Relaxed surfaces of CrMgVO4 (Imma)

Miller indices refer to the conventional cell with roughly a = 5.9 Å, b = 5.9 Å, c = 8.4 Å. A slab's termination, or an adsorbate's site, needn't be the most stable one. Unless it was free, the lattice is the bulk crystal's, which may come from another functional.

A (110) slab with CO added as an adsorbate (1 C, 8 Cr, 8 Mg, 33 O and 8 V atoms, net moment 8 μB), relaxed in r2SCAN with the first 29 atoms held:
58
Lattice="8.3495 0 0 -0.0041 8.395 0 0 0 22.9088" pbc="T T F"
Mg 6.617 4.538 6.885
O 8.217 0.197 7.008
O 6.447 2.176 7.003
O 4.296 4.375 6.952
O 2.305 6.138 7.008
O 0.18 4.109 7.126
V 2.282 4.219 7.13
O 6.208 6.453 7.112
V 6.324 0.147 7.192
Cr 0.068 2.095 7.194
O 2.014 2.265 7.229
Cr 4.192 6.347 7.202
O 4.362 8.315 7.265
Mg 1.12 7.396 7.934
Mg 5.057 2.989 8.128
O 6.397 4.313 9.018
O 0.145 2.214 9.093
O 2.118 4.091 9.098
O 4.38 6.35 9.091
Cr 6.37 6.323 9.116
Cr 2.127 2.115 9.186
V 0.107 4.251 9.156
O 0.018 6.246 9.189
O 6.222 8.312 9.157
V 4.206 8.385 9.182
O 2.214 0.067 9.275
O 4.074 1.99 9.358
Mg 7.378 1.068 10.212
Mg 3.191 5.265 10.194
O 6.495 6.186 11.044
O 0.008 4.274 11.127
O 2.199 2.053 11.211
O 4.345 4.117 11.248
V 6.363 4.189 11.216
Cr 0.091 6.331 11.214
V 2.09 0.061 11.255
Cr 4.194 2.127 11.287
O 6.179 2.158 11.296
O 2.07 6.417 11.308
O 4.162 0.119 11.382
O 0.08 8.301 11.351
Mg 5.503 7.198 12.251
Mg 1.101 3.2 12.456
O 6.212 4.11 13.134
Cr 6.386 2.139 13.181
V 4.256 4.336 13.208
Cr 2.167 6.29 13.202
O 0.208 6.47 13.169
O 8.266 1.923 13.341
O 4.367 2.253 13.289
O 2.046 8.304 13.279
O 6.266 0.175 13.438
O 2.358 4.394 13.388
O 4.126 6.375 13.39
V 8.29 8.379 13.421
Mg 3.96 0.34 13.522
C 0.004 8.294 15.449
O 0.058 8.228 16.585

A (110) slab with CO added as an adsorbate (1 C, 8 Cr, 8 Mg, 33 O and 8 V atoms, net moment 8 μB), relaxed in r2SCAN with the first 29 atoms held:
58
Lattice="8.3495 0 0 -0.0041 8.395 0 0 0 22.9088" pbc="T T F"
Mg 6.617 4.538 6.885
O 8.217 0.197 7.008
O 6.447 2.176 7.003
O 4.296 4.375 6.952
O 2.305 6.138 7.008
O 0.18 4.109 7.126
V 2.282 4.219 7.13
O 6.208 6.453 7.112
V 6.324 0.147 7.192
Cr 0.068 2.095 7.194
O 2.014 2.265 7.229
Cr 4.192 6.347 7.202
O 4.362 8.315 7.265
Mg 1.12 7.396 7.934
Mg 5.057 2.989 8.128
O 6.397 4.313 9.018
O 0.145 2.214 9.093
O 2.118 4.091 9.098
O 4.38 6.35 9.091
Cr 6.37 6.323 9.116
Cr 2.127 2.115 9.186
V 0.107 4.251 9.156
O 0.018 6.246 9.189
O 6.222 8.312 9.157
V 4.206 8.385 9.182
O 2.214 0.067 9.275
O 4.074 1.99 9.358
Mg 7.378 1.068 10.212
Mg 3.191 5.265 10.194
O 6.503 6.188 11.047
O 0.01 4.263 11.126
V 2.124 0.02 11.244
O 2.206 2.024 11.213
O 4.353 4.106 11.229
V 6.365 4.186 11.208
Cr 0.106 6.314 11.227
Cr 4.201 2.126 11.283
O 6.191 2.152 11.313
O 2.086 6.41 11.349
O 0.099 8.287 11.309
O 4.183 0.111 11.387
Mg 5.512 7.186 12.273
Mg 1.1 3.182 12.439
O 6.2 4.134 13.129
Cr 6.366 2.165 13.201
V 4.237 4.361 13.195
O 0.178 6.48 13.182
V 8.273 0.043 13.271
O 4.357 2.269 13.289
O 2.351 4.385 13.345
Cr 2.114 6.313 13.337
O 2.027 8.329 13.27
O 8.257 1.952 13.392
O 4.123 6.357 13.391
O 6.261 0.189 13.455
Mg 3.951 0.352 13.506
C 1.844 6.134 15.346
O 1.587 5.93 16.43

A (110) slab with CO added as an adsorbate (1 C, 8 Cr, 8 Mg, 33 O and 8 V atoms, net moment 8 μB), relaxed in r2SCAN with the first 29 atoms held:
58
Lattice="8.3495 0 0 -0.0041 8.395 0 0 0 22.9088" pbc="T T F"
Mg 6.617 4.538 6.885
O 8.217 0.197 7.008
O 6.447 2.176 7.003
O 4.296 4.375 6.952
O 2.305 6.138 7.008
O 0.18 4.109 7.126
V 2.282 4.219 7.13
O 6.208 6.453 7.112
V 6.324 0.147 7.192
Cr 0.068 2.095 7.194
O 2.014 2.265 7.229
Cr 4.192 6.347 7.202
O 4.362 8.315 7.265
Mg 1.12 7.396 7.934
Mg 5.057 2.989 8.128
O 6.397 4.313 9.018
O 0.145 2.214 9.093
O 2.118 4.091 9.098
O 4.38 6.35 9.091
Cr 6.37 6.323 9.116
Cr 2.127 2.115 9.186
V 0.107 4.251 9.156
O 0.018 6.246 9.189
O 6.222 8.312 9.157
V 4.206 8.385 9.182
O 2.214 0.067 9.275
O 4.074 1.99 9.358
Mg 7.378 1.068 10.212
Mg 3.191 5.265 10.194
O 0.003 4.266 11.129
O 6.488 6.196 11.052
O 2.201 2.054 11.215
O 4.345 4.112 11.244
V 6.357 4.191 11.224
Cr 0.089 6.311 11.22
V 2.113 0.05 11.251
Cr 4.197 2.126 11.29
O 6.189 2.152 11.314
O 2.071 6.406 11.312
O 0.103 8.288 11.3
O 4.163 0.119 11.395
Mg 5.486 7.21 12.268
Mg 1.098 3.202 12.463
O 6.21 4.116 13.143
Cr 6.386 2.151 13.2
V 4.249 4.337 13.21
Cr 2.15 6.285 13.209
O 0.208 6.457 13.177
V 8.302 0.021 13.266
O 4.367 2.265 13.291
O 2.028 8.302 13.279
O 6.309 0.171 13.446
O 8.271 1.943 13.398
O 2.353 4.388 13.401
O 4.13 6.342 13.398
Mg 3.911 0.382 13.591
C 4.609 8.036 15.665
O 5.108 7.532 16.537

A (110) slab (8 Cr, 8 Mg, 32 O and 8 V atoms, net moment 8 μB), relaxed in r2SCAN with the first 29 atoms held:
56
Lattice="8.3495 0 0 -0.0041 8.395 0 0 0 22.9088" pbc="T T F"
Mg 6.617 4.538 6.885
O 8.217 0.197 7.008
O 6.447 2.176 7.003
O 4.296 4.375 6.952
O 2.305 6.138 7.008
O 0.18 4.109 7.126
V 2.282 4.219 7.13
O 6.208 6.453 7.112
V 6.324 0.147 7.192
Cr 0.068 2.095 7.194
O 2.014 2.265 7.229
Cr 4.192 6.347 7.202
O 4.362 8.315 7.265
Mg 1.12 7.396 7.934
Mg 5.057 2.989 8.128
O 6.397 4.313 9.018
O 0.145 2.214 9.093
O 2.118 4.091 9.098
O 4.38 6.35 9.091
Cr 6.37 6.323 9.116
Cr 2.127 2.115 9.186
V 0.107 4.251 9.156
O 0.018 6.246 9.189
O 6.222 8.312 9.157
V 4.206 8.385 9.182
O 2.214 0.067 9.275
O 4.074 1.99 9.358
Mg 7.378 1.068 10.212
Mg 3.191 5.265 10.194
O 6.494 6.187 11.047
O 0.007 4.265 11.13
V 2.115 0.054 11.249
O 2.201 2.048 11.216
O 4.343 4.113 11.249
V 6.36 4.188 11.223
Cr 0.092 6.313 11.219
Cr 4.199 2.124 11.29
O 6.189 2.153 11.314
O 2.074 6.414 11.312
O 0.098 8.289 11.309
O 4.174 0.114 11.386
Mg 5.513 7.187 12.277
Mg 1.099 3.198 12.471
O 6.203 4.118 13.141
Cr 6.377 2.149 13.204
V 4.247 4.345 13.211
Cr 2.151 6.293 13.211
O 0.206 6.461 13.176
V 8.29 0.021 13.276
O 4.362 2.253 13.293
O 2.035 8.308 13.278
O 8.264 1.942 13.399
O 2.355 4.394 13.396
O 4.121 6.379 13.401
O 6.277 0.177 13.454
Mg 3.954 0.336 13.519
